Relaxed surfaces of SrAl2O4 (P21)

Miller indices refer to the conventional cell with roughly a = 5.2 Å, b = 8.8 Å, c = 8.4 Å, beta = 93.4°. A slab's termination, or an adsorbate's site, needn't be the most stable one. Unless it was free, the lattice is the bulk crystal's, which may come from another functional.

A (10-1) slab with F added as an adsorbate (Al16FO32Sr8, net moment 1 μB), relaxed in r2SCAN with the first 38 atoms held:
57
Lattice="8.8085 0 0 0 9.626 0 0 0 25.5295" pbc="T T F"
O 8.675 8.106 6.375
Al 7.335 8.194 7.481
Al 1.124 8.525 7.536
O 2.315 7.209 7.78
Sr 4.215 8.845 7.76
O 6.404 0.076 7.897
O 2.065 0.416 7.921
O 6.202 6.924 7.908
Sr 8.547 4.193 8.508
O 8.56 8.75 8.739
O 8.625 1.887 8.835
O 6.307 3.975 8.808
Al 7.534 0.601 9.136
Al 5.942 5.642 9.138
Al 1.465 1.48 9.257
Al 2.937 6.532 9.323
O 1.993 3.178 9.728
O 4.333 5.476 9.845
O 3.479 8.073 9.951
O 1.53 5.907 10.141
Sr 4.478 3.011 10.438
O 7.071 6.065 10.458
O 1.581 0.478 10.732
Sr 0.011 7.844 10.752
O 7.261 0.441 10.883
Al 1.57 4.351 10.972
Al 3.053 9.235 11.192
O 4.392 0.705 11.444
O 8.796 3.933 11.585
Al 7.457 5.029 11.837
Al 5.975 0.287 12.057
O 2.857 4.198 12.146
O 5.985 4.16 12.297
Sr 4.416 6.42 12.278
Sr 0.074 1.627 12.592
O 2.667 8.199 12.571
O 5.934 8.357 12.889
O 7.883 6.191 13.079
O 6.372 1.434 13.349
O 8.653 8.718 13.471
Al 7.263 7.661 13.79
Al 6.068 3.213 13.868
Al 3.195 4.018 13.902
Al 1.488 8.373 13.936
O 2.16 0.395 14.145
F 7.995 3.183 14.091
O 4.317 2.748 14.194
O 4.06 5.593 14.32
Sr 4.532 0.476 14.679
O 2 4.424 15.149
O 1.654 7.185 15.176
O 6.23 4.312 15.337
Sr 8.508 5.185 15.251
O 6.585 7.09 15.306
Al 5.384 5.81 15.611
Al 2.816 5.96 15.607
O 4.099 6.201 16.738

A (10-1) slab with F added as an adsorbate (Al16FO32Sr8, net moment 1 μB), relaxed in r2SCAN with the first 38 atoms held:
57
Lattice="8.8085 0 0 0 9.626 0 0 0 25.5295" pbc="T T F"
O 8.675 8.106 6.375
Al 7.335 8.194 7.481
Al 1.124 8.525 7.536
O 2.315 7.209 7.78
Sr 4.215 8.845 7.76
O 6.404 0.076 7.897
O 2.065 0.416 7.921
O 6.202 6.924 7.908
Sr 8.547 4.193 8.508
O 8.56 8.75 8.739
O 8.625 1.887 8.835
O 6.307 3.975 8.808
Al 7.534 0.601 9.136
Al 5.942 5.642 9.138
Al 1.465 1.48 9.257
Al 2.937 6.532 9.323
O 1.993 3.178 9.728
O 4.333 5.476 9.845
O 3.479 8.073 9.951
O 1.53 5.907 10.141
Sr 4.478 3.011 10.438
O 7.071 6.065 10.458
O 1.581 0.478 10.732
Sr 0.011 7.844 10.752
O 7.261 0.441 10.883
Al 1.57 4.351 10.972
Al 3.053 9.235 11.192
O 4.392 0.705 11.444
O 8.796 3.933 11.585
Al 7.457 5.029 11.837
Al 5.975 0.287 12.057
O 2.857 4.198 12.146
O 5.985 4.16 12.297
Sr 4.416 6.42 12.278
Sr 0.074 1.627 12.592
O 2.667 8.199 12.571
O 5.934 8.357 12.889
O 7.883 6.191 13.079
O 6.429 1.518 13.317
O 8.63 8.701 13.46
Al 5.842 3.161 13.769
Al 7.259 7.647 13.784
Al 3.104 4.037 13.89
Al 1.511 8.502 13.922
O 1.931 0.59 14.128
O 4.187 2.713 14.155
O 4.113 5.482 14.329
Sr 4.208 0.405 14.547
O 1.876 4.456 15.014
O 6.449 4.151 15.125
O 1.907 7.33 15.128
O 6.579 6.985 15.281
Sr 8.565 5.376 15.486
Al 5.473 5.618 15.466
Al 2.61 5.903 15.898
O 4.21 5.827 16.668
F 1.447 5.78 17.203
